Relaxed structures from a DFT study of atomic H adsorbed on Mo(110) precovered with 1.1 PhEt per nm²

They can include metastable forms and reference structures, such as a clean host or a free molecule. Learned potentials proposed many of the starting structures, and made any amorphous part.

A slab (C16H21Mo100), relaxed in rev-vdW-DF2 with the first 50 atoms held:
137
Lattice="13.6343 0 0 -4.5448 12.8545 0 0 0 25" pbc="T T F"
Mo 0 0 6
Mo 2.727 0 6
Mo 5.454 0 6
Mo 8.181 0 6
Mo 10.907 0 6
Mo -0.909 2.571 6
Mo 1.818 2.571 6
Mo 4.545 2.571 6
Mo 7.272 2.571 6
Mo 9.998 2.571 6
Mo -1.818 5.142 6
Mo 0.909 5.142 6
Mo 3.636 5.142 6
Mo 6.363 5.142 6
Mo 9.089 5.142 6
Mo -2.727 7.713 6
Mo 0 7.713 6
Mo 2.727 7.713 6
Mo 5.454 7.713 6
Mo 8.181 7.713 6
Mo -3.636 10.284 6
Mo -0.909 10.284 6
Mo 1.818 10.284 6
Mo 4.545 10.284 6
Mo 7.272 10.284 6
Mo 0.909 1.286 8.226
Mo 3.636 1.286 8.226
Mo 6.363 1.286 8.226
Mo 9.089 1.286 8.226
Mo 11.816 1.286 8.226
Mo 0 3.856 8.226
Mo 2.727 3.856 8.226
Mo 5.454 3.856 8.226
Mo 8.181 3.856 8.226
Mo 10.907 3.856 8.226
Mo -0.909 6.427 8.226
Mo 1.818 6.427 8.226
Mo 4.545 6.427 8.226
Mo 7.272 6.427 8.226
Mo 9.999 6.427 8.226
Mo -1.818 8.998 8.226
Mo 0.909 8.998 8.226
Mo 3.636 8.998 8.226
Mo 6.363 8.998 8.226
Mo 9.089 8.998 8.226
Mo -2.727 11.569 8.226
Mo 0 11.569 8.226
Mo 2.727 11.569 8.226
Mo 5.454 11.569 8.226
Mo 8.181 11.569 8.226
Mo 0.013 0.006 10.448
Mo 8.175 0.003 10.444
Mo 4.551 2.572 10.447
Mo 12.717 2.562 10.446
Mo 0.905 5.15 10.44
Mo 9.098 5.148 10.447
Mo 0.014 7.707 10.45
Mo 2.729 7.727 10.449
Mo 5.448 7.702 10.444
Mo 7.28 10.283 10.438
Mo 1.811 2.577 10.468
Mo 7.276 2.573 10.46
Mo 9.997 2.582 10.461
Mo -1.806 5.128 10.452
Mo 6.367 5.14 10.465
Mo 3.628 5.15 10.468
Mo -2.727 7.713 10.473
Mo 8.164 7.716 10.453
Mo -0.911 10.28 10.45
Mo 1.811 10.283 10.462
Mo 4.553 10.278 10.47
Mo 9.989 10.295 10.45
Mo -1.813 12.849 10.462
Mo 0.91 12.848 10.453
Mo 6.37 12.853 10.47
Mo 0.91 1.271 12.581
Mo 3.638 1.29 12.594
Mo 6.382 1.28 12.623
Mo 9.11 1.27 12.598
Mo 11.818 1.288 12.57
Mo 2.78 3.807 12.608
Mo 8.182 3.832 12.631
Mo 5.44 3.864 12.618
Mo 10.889 3.863 12.595
Mo 4.549 6.425 12.569
Mo 7.281 6.412 12.587
Mo 9.981 6.403 12.56
Mo -1.804 9.018 12.566
Mo 0.892 9.015 12.586
Mo 3.624 8.998 12.582
Mo -2.703 11.559 12.588
Mo 0.015 11.59 12.601
Mo 2.725 11.578 12.603
Mo 5.393 11.604 12.607
Mo 0.005 3.867 12.677
Mo 1.794 6.428 12.678
Mo 6.372 9.008 12.675
Mo 8.191 11.544 12.679
Mo -0.931 6.446 12.751
Mo 9.114 8.982 12.751
H 6.725 2.953 13.752
C 1.56 4.581 14.577
C 6.528 10.715 14.579
H 2.448 3.952 14.838
C -0.879 4.802 14.837
C 7.543 8.486 14.838
H 5.64 11.344 14.838
C 0.27 3.931 14.858
C 1.742 6.008 14.864
C -0.752 6.25 14.94
C 0.575 6.83 14.914
C 8.866 9.086 14.942
C 6.34 9.282 14.856
C 8.976 10.529 14.915
C 7.814 11.359 14.867
H 0.975 1.928 15.228
H 11.8 4.375 15.172
H 7.456 7.442 15.17
H 4.216 9.279 15.219
H 2.669 6.354 15.328
H 0.677 7.863 15.265
H -3.718 10.967 15.265
H 7.833 12.348 15.33
H -1.559 6.813 15.414
H 9.666 8.51 15.412
H -0.76 2.175 15.526
H 5.027 7.727 15.524
C 0.234 2.643 15.65
C 5.135 8.82 15.645
C 0.537 2.861 17.139
C 5.233 9.183 17.133
H 1.54 3.294 17.277
H 5.307 10.272 17.269
H -0.194 3.549 17.589
H 6.123 8.723 17.589
H 0.5 1.91 17.691
H 4.346 8.832 17.682

A slab (C16H21Mo100), relaxed in rev-vdW-DF2 with the first 50 atoms held:
137
Lattice="13.6343 0 0 -4.5448 12.8545 0 0 0 25" pbc="T T F"
Mo 0 0 6
Mo 2.727 0 6
Mo 5.454 0 6
Mo 8.181 0 6
Mo 10.907 0 6
Mo -0.909 2.571 6
Mo 1.818 2.571 6
Mo 4.545 2.571 6
Mo 7.272 2.571 6
Mo 9.998 2.571 6
Mo -1.818 5.142 6
Mo 0.909 5.142 6
Mo 3.636 5.142 6
Mo 6.363 5.142 6
Mo 9.089 5.142 6
Mo -2.727 7.713 6
Mo 0 7.713 6
Mo 2.727 7.713 6
Mo 5.454 7.713 6
Mo 8.181 7.713 6
Mo -3.636 10.284 6
Mo -0.909 10.284 6
Mo 1.818 10.284 6
Mo 4.545 10.284 6
Mo 7.272 10.284 6
Mo 0.909 1.286 8.226
Mo 3.636 1.286 8.226
Mo 6.363 1.286 8.226
Mo 9.089 1.286 8.226
Mo 11.816 1.286 8.226
Mo 0 3.856 8.226
Mo 2.727 3.856 8.226
Mo 5.454 3.856 8.226
Mo 8.181 3.856 8.226
Mo 10.907 3.856 8.226
Mo -0.909 6.427 8.226
Mo 1.818 6.427 8.226
Mo 4.545 6.427 8.226
Mo 7.272 6.427 8.226
Mo 9.999 6.427 8.226
Mo -1.818 8.998 8.226
Mo 0.909 8.998 8.226
Mo 3.636 8.998 8.226
Mo 6.363 8.998 8.226
Mo 9.089 8.998 8.226
Mo -2.727 11.569 8.226
Mo 0 11.569 8.226
Mo 2.727 11.569 8.226
Mo 5.454 11.569 8.226
Mo 8.181 11.569 8.226
Mo 10.908 0 10.432
Mo -0.904 2.571 10.437
Mo 1.811 2.59 10.447
Mo 9.089 5.144 10.445
Mo 0.916 5.152 10.448
Mo 2.718 7.703 10.447
Mo 8.186 7.706 10.445
Mo -0.908 10.292 10.449
Mo 4.542 10.282 10.438
Mo 2.712 0.018 10.459
Mo 4.544 2.569 10.452
Mo 7.267 2.572 10.457
Mo 10.004 2.565 10.476
Mo -1.812 5.136 10.468
Mo 3.637 5.141 10.466
Mo 6.357 5.144 10.457
Mo -0.007 7.717 10.47
Mo 5.446 7.718 10.467
Mo 10.905 7.71 10.456
Mo -3.628 10.28 10.452
Mo 1.826 10.266 10.451
Mo 7.27 10.29 10.477
Mo 0.93 12.833 10.455
Mo 3.657 12.853 10.453
Mo 9.068 12.851 10.456
Mo 3.652 1.289 12.578
Mo 6.355 1.311 12.613
Mo 9.074 1.279 12.573
Mo 2.737 3.841 12.59
Mo 8.185 3.845 12.63
Mo 5.436 3.878 12.622
Mo 10.851 3.882 12.613
Mo -0.922 6.446 12.587
Mo 1.818 6.427 12.575
Mo 4.549 6.414 12.591
Mo 7.258 6.425 12.599
Mo 9.993 6.421 12.6
Mo -1.826 8.998 12.614
Mo 0.891 9.017 12.583
Mo 6.422 8.965 12.609
Mo 9.1 8.986 12.606
Mo -2.697 11.542 12.585
Mo 8.231 11.549 12.583
Mo -0.013 11.58 12.582
Mo 0.938 1.271 12.73
Mo 11.843 1.287 12.664
Mo -0.002 3.844 12.681
Mo 3.636 9.013 12.681
Mo 2.707 11.591 12.733
Mo 5.443 11.555 12.665
H 6.715 2.958 13.753
C 12.047 3.005 14.622
C 5.226 9.837 14.62
C 13.097 0.768 14.799
C 11.903 1.57 14.848
C 0.876 2.811 14.818
C 2.765 10.042 14.831
C 5.379 11.272 14.846
C 4.187 12.078 14.792
C 0.806 1.349 14.904
C -0.296 3.642 14.861
H 11.159 3.618 14.895
C 3.933 9.208 14.865
H 6.112 9.219 14.891
C 2.841 11.504 14.907
H 8.815 0.27 15.124
H 8.474 12.577 15.133
H 1.82 3.257 15.163
H 1.82 9.6 15.174
H 11.006 1.185 15.337
H -0.251 4.623 15.339
H 3.884 8.223 15.334
H 6.273 11.651 15.347
H 6.354 0.45 15.481
H 2.849 1.004 15.482
H 0.805 11.853 15.501
H -2.703 12.408 15.481
C 1.841 0.628 15.747
C 1.814 12.231 15.754
C 1.597 0.798 17.252
C 2.073 12.074 17.258
H 0.612 0.4 17.539
H 1.626 1.86 17.539
H 3.06 12.475 17.533
H 2.047 11.014 17.553
H 2.362 0.265 17.835
H 1.312 12.61 17.845

A slab (C16H21Mo100), relaxed in rev-vdW-DF2 with the first 50 atoms held:
137
Lattice="13.6343 0 0 -4.5448 12.8545 0 0 0 25" pbc="T T F"
Mo 0 0 6
Mo 2.727 0 6
Mo 5.454 0 6
Mo 8.181 0 6
Mo 10.907 0 6
Mo -0.909 2.571 6
Mo 1.818 2.571 6
Mo 4.545 2.571 6
Mo 7.272 2.571 6
Mo 9.998 2.571 6
Mo -1.818 5.142 6
Mo 0.909 5.142 6
Mo 3.636 5.142 6
Mo 6.363 5.142 6
Mo 9.089 5.142 6
Mo -2.727 7.713 6
Mo 0 7.713 6
Mo 2.727 7.713 6
Mo 5.454 7.713 6
Mo 8.181 7.713 6
Mo -3.636 10.284 6
Mo -0.909 10.284 6
Mo 1.818 10.284 6
Mo 4.545 10.284 6
Mo 7.272 10.284 6
Mo 0.909 1.286 8.226
Mo 3.636 1.286 8.226
Mo 6.363 1.286 8.226
Mo 9.089 1.286 8.226
Mo 11.816 1.286 8.226
Mo 0 3.856 8.226
Mo 2.727 3.856 8.226
Mo 5.454 3.856 8.226
Mo 8.181 3.856 8.226
Mo 10.907 3.856 8.226
Mo -0.909 6.427 8.226
Mo 1.818 6.427 8.226
Mo 4.545 6.427 8.226
Mo 7.272 6.427 8.226
Mo 9.999 6.427 8.226
Mo -1.818 8.998 8.226
Mo 0.909 8.998 8.226
Mo 3.636 8.998 8.226
Mo 6.363 8.998 8.226
Mo 9.089 8.998 8.226
Mo -2.727 11.569 8.226
Mo 0 11.569 8.226
Mo 2.727 11.569 8.226
Mo 5.454 11.569 8.226
Mo 8.181 11.569 8.226
Mo 0.012 0.006 10.448
Mo 8.175 0.003 10.444
Mo 4.551 2.572 10.447
Mo 12.717 2.562 10.446
Mo 0.905 5.15 10.44
Mo 9.098 5.148 10.447
Mo 0.014 7.707 10.45
Mo 2.729 7.726 10.449
Mo 5.448 7.702 10.444
Mo 7.28 10.283 10.438
Mo 1.81 2.577 10.468
Mo 7.276 2.573 10.46
Mo 9.997 2.582 10.461
Mo -1.806 5.128 10.451
Mo 6.367 5.14 10.465
Mo 3.627 5.15 10.469
Mo -2.727 7.713 10.473
Mo 8.164 7.716 10.452
Mo -0.911 10.28 10.45
Mo 1.811 10.283 10.461
Mo 4.553 10.278 10.471
Mo 9.989 10.295 10.45
Mo -1.813 12.849 10.462
Mo 0.91 12.848 10.453
Mo 6.37 12.853 10.47
Mo 0.909 1.271 12.581
Mo 3.638 1.291 12.594
Mo 6.382 1.28 12.623
Mo 9.111 1.27 12.598
Mo 11.818 1.287 12.571
Mo 2.78 3.807 12.608
Mo 8.182 3.832 12.631
Mo 5.44 3.864 12.618
Mo 10.889 3.863 12.595
Mo 4.55 6.425 12.569
Mo 7.281 6.412 12.587
Mo 9.981 6.403 12.559
Mo -1.804 9.018 12.566
Mo 0.892 9.015 12.586
Mo 3.624 8.998 12.582
Mo -2.704 11.559 12.588
Mo 0.015 11.59 12.601
Mo 2.725 11.578 12.603
Mo 5.393 11.603 12.608
Mo 0.005 3.867 12.678
Mo -0.931 6.446 12.75
Mo 1.794 6.428 12.678
Mo 6.372 9.008 12.675
Mo 9.113 8.982 12.749
Mo 8.191 11.544 12.68
H 6.725 2.953 13.751
C 1.559 4.583 14.579
C 6.527 10.71 14.581
H 2.445 3.952 14.841
C -0.88 4.807 14.834
C 7.547 8.482 14.833
H 5.638 11.336 14.842
C 0.268 3.934 14.858
C 1.742 6.01 14.865
C -0.751 6.255 14.938
C 0.576 6.833 14.913
C 8.869 9.084 14.94
C 6.342 9.276 14.855
C 8.976 10.528 14.914
C 7.812 11.355 14.867
H 0.972 1.934 15.244
H 11.797 4.381 15.169
H 7.462 7.437 15.164
H 4.22 9.273 15.232
H 2.67 6.355 15.327
H 0.68 7.866 15.263
H -3.719 10.967 15.265
H 7.83 12.345 15.33
H -1.558 6.819 15.413
H 9.669 8.509 15.412
H -0.766 2.18 15.526
H 5.03 7.716 15.515
C 5.142 8.808 15.648
C 0.226 2.65 15.656
C 0.514 2.876 17.147
C 5.252 9.152 17.139
H 1.513 3.316 17.292
H 5.33 10.24 17.288
H -0.225 3.563 17.586
H 6.144 8.684 17.582
H 0.476 1.928 17.703
H 4.368 8.797 17.691

A slab (C16H21Mo100), relaxed in rev-vdW-DF2 with the first 50 atoms held:
137
Lattice="13.6343 0 0 -4.5448 12.8545 0 0 0 25" pbc="T T F"
Mo 0 0 6
Mo 2.727 0 6
Mo 5.454 0 6
Mo 8.181 0 6
Mo 10.907 0 6
Mo -0.909 2.571 6
Mo 1.818 2.571 6
Mo 4.545 2.571 6
Mo 7.272 2.571 6
Mo 9.998 2.571 6
Mo -1.818 5.142 6
Mo 0.909 5.142 6
Mo 3.636 5.142 6
Mo 6.363 5.142 6
Mo 9.089 5.142 6
Mo -2.727 7.713 6
Mo 0 7.713 6
Mo 2.727 7.713 6
Mo 5.454 7.713 6
Mo 8.181 7.713 6
Mo -3.636 10.284 6
Mo -0.909 10.284 6
Mo 1.818 10.284 6
Mo 4.545 10.284 6
Mo 7.272 10.284 6
Mo 0.909 1.286 8.226
Mo 3.636 1.286 8.226
Mo 6.363 1.286 8.226
Mo 9.089 1.286 8.226
Mo 11.816 1.286 8.226
Mo 0 3.856 8.226
Mo 2.727 3.856 8.226
Mo 5.454 3.856 8.226
Mo 8.181 3.856 8.226
Mo 10.907 3.856 8.226
Mo -0.909 6.427 8.226
Mo 1.818 6.427 8.226
Mo 4.545 6.427 8.226
Mo 7.272 6.427 8.226
Mo 9.999 6.427 8.226
Mo -1.818 8.998 8.226
Mo 0.909 8.998 8.226
Mo 3.636 8.998 8.226
Mo 6.363 8.998 8.226
Mo 9.089 8.998 8.226
Mo -2.727 11.569 8.226
Mo 0 11.569 8.226
Mo 2.727 11.569 8.226
Mo 5.454 11.569 8.226
Mo 8.181 11.569 8.226
Mo 0.001 0 10.433
Mo 8.176 0.002 10.442
Mo 1.815 2.574 10.438
Mo 9.996 2.576 10.447
Mo 9.1 5.145 10.442
Mo 3.639 5.155 10.447
Mo -0.007 7.71 10.446
Mo 5.445 7.703 10.446
Mo -0.903 10.281 10.45
Mo 7.277 10.282 10.438
Mo 0.914 12.846 10.441
Mo 2.72 0.001 10.476
Mo 10.918 0.001 10.475
Mo -0.902 2.552 10.459
Mo 4.533 2.58 10.473
Mo 7.272 2.57 10.457
Mo -1.8 5.13 10.457
Mo 0.926 5.142 10.458
Mo 6.367 5.138 10.473
Mo 2.717 7.717 10.471
Mo 8.163 7.711 10.457
Mo 10.888 7.722 10.459
Mo -3.641 10.303 10.46
Mo 1.82 10.284 10.452
Mo 4.555 10.277 10.47
Mo 3.69 1.248 12.598
Mo 6.383 1.281 12.623
Mo 9.107 1.268 12.598
Mo 11.795 1.308 12.582
Mo 8.196 3.834 12.631
Mo 5.454 3.872 12.603
Mo 10.876 3.861 12.587
Mo 1.79 6.442 12.593
Mo 4.541 6.429 12.566
Mo 7.288 6.417 12.585
Mo 10.002 6.399 12.581
Mo -0.923 6.451 12.579
Mo -1.787 8.99 12.588
Mo 0.904 9.009 12.606
Mo 3.615 9.004 12.596
Mo -2.692 11.54 12.581
Mo 0.018 11.572 12.602
Mo 2.726 11.571 12.602
Mo 5.401 11.604 12.606
Mo 0.9 1.309 12.664
Mo 2.718 3.85 12.694
Mo -0.036 3.879 12.737
Mo 6.37 9.008 12.685
Mo 9.124 8.971 12.734
Mo 8.193 11.543 12.666
H 6.737 2.956 13.742
C 2.526 2.146 14.578
C 6.567 10.723 14.578
C 1.238 1.493 14.85
H 3.414 1.52 14.844
C 1.5 4.37 14.825
C 7.575 8.491 14.831
H 5.684 11.354 14.845
C 0.074 2.323 14.883
C 2.706 3.577 14.871
C 0.176 3.768 14.922
C 8.902 9.083 14.926
C 6.375 9.291 14.864
C 9.016 10.527 14.889
C 7.858 11.364 14.855
H 12.763 1.89 15.231
H 1.58 5.412 15.166
H 7.488 7.448 15.168
H -3.669 10.953 15.233
H 1.222 0.515 15.337
H 4.806 3.566 15.348
H 4.266 9.319 15.297
H 7.881 12.345 15.335
H -0.626 4.338 15.395
H 9.703 8.506 15.394
H 4.003 5.127 15.582
H 5.052 7.752 15.556
C 3.873 4.038 15.715
C 5.189 8.841 15.688
C 3.681 3.705 17.201
C 5.348 9.179 17.176
H 5.45 10.264 17.326
H 3.584 2.62 17.353
H 2.772 4.184 17.596
H 6.243 8.693 17.594
H 4.473 8.838 17.75
H 4.538 4.056 17.795
